Relaxed structures: In0.5Ga0.5As0.9375Sb0.0625/InAs on InP(001)

Each layer is strained to the substrate's lattice, and an alloy is one quasirandom cell.

A superlattice of the two layers (As47Ga10In38Sb), relaxed in r2SCAN:
96
Lattice="8.3226 0 0 0 8.3226 0 0 0 36.6462" pbc="T T T"
Ga 4.14 4.185 0.73
In 0.021 4.182 0.753
In 0.027 8.301 0.763
In 4.141 8.303 0.767
As 6.131 4.169 2.155
As 2.191 4.251 2.241
As 6.249 0 2.287
As 2.081 8.22 2.373
In 2.103 2.114 3.77
In 6.21 2.127 3.775
Ga 2.124 6.195 3.763
In 6.206 6.203 3.788
As 0.113 6.132 5.185
As 8.32 2.187 5.307
As 4.051 6.238 5.295
As 4.154 2.077 5.369
Ga 0.04 4.199 6.691
Ga 4.126 4.167 6.667
In 0.035 8.283 6.704
Ga 4.119 8.311 6.682
As 6.223 4.242 7.978
As 2.104 4.149 8.091
As 6.114 8.233 8.088
As 2.204 0.02 8.201
Ga 6.103 6.197 9.441
Ga 2.127 2.123 9.548
In 6.209 2.114 9.54
Ga 2.199 6.208 9.461
Sb 8.308 6.246 10.826
As 0.114 2.083 10.94
As 4.153 6.13 10.944
As 4.056 2.193 11.061
Ga 4.117 4.197 12.488
In 4.125 8.288 12.458
In 0.051 0.048 12.555
In 0.038 4.121 12.551
As 6.125 4.148 13.911
As 6.222 0.024 13.998
As 2.192 4.261 14.043
As 2.116 8.226 14.131
In 6.19 2.11 15.542
Ga 2.109 6.222 15.544
In 6.229 6.222 15.5
In 2.128 2.104 15.55
As 8.319 2.105 17.049
As 0.095 6.217 16.96
As 4.08 6.238 17.009
As 4.163 2.085 17.152
In 0.02 4.185 18.611
In 4.145 4.201 18.647
In 0.021 8.3 18.561
In 4.146 8.283 18.64
As 2.072 4.169 20.214
As 6.254 4.187 20.175
As 2.06 8.314 20.193
As 6.266 8.295 20.154
In 6.249 2.074 21.714
In 2.077 2.075 21.761
In 2.071 6.248 21.778
In 6.253 6.247 21.768
As 4.176 2.077 23.307
As 8.311 2.079 23.318
As 4.165 6.244 23.328
As 8.32 6.242 23.348
In 4.165 0.005 24.893
In 8.32 0.008 24.901
In 4.165 4.155 24.89
In 8.32 4.153 24.9
As 2.082 0.002 26.462
As 6.241 0.001 26.466
As 2.082 4.158 26.465
As 6.241 4.159 26.47
In 2.078 2.077 28.037
In 6.244 2.078 28.037
In 2.076 6.244 28.036
In 6.246 6.244 28.036
As 4.162 2.077 29.598
As 8.321 2.067 29.611
As 4.163 6.245 29.6
As 8.32 6.254 29.618
In 4.165 0.003 31.171
In 8.317 0.004 31.213
In 4.166 4.159 31.16
In 8.317 4.156 31.166
As 6.238 4.146 32.737
As 2.083 4.158 32.718
As 2.102 0.005 32.758
As 6.218 0.014 32.777
In 2.104 2.1 34.311
In 2.102 6.224 34.298
In 6.216 6.224 34.305
In 6.214 2.099 34.358
As 0.001 6.246 35.821
As 0.02 2.077 35.867
As 4.156 6.153 35.913
As 4.134 2.173 35.96
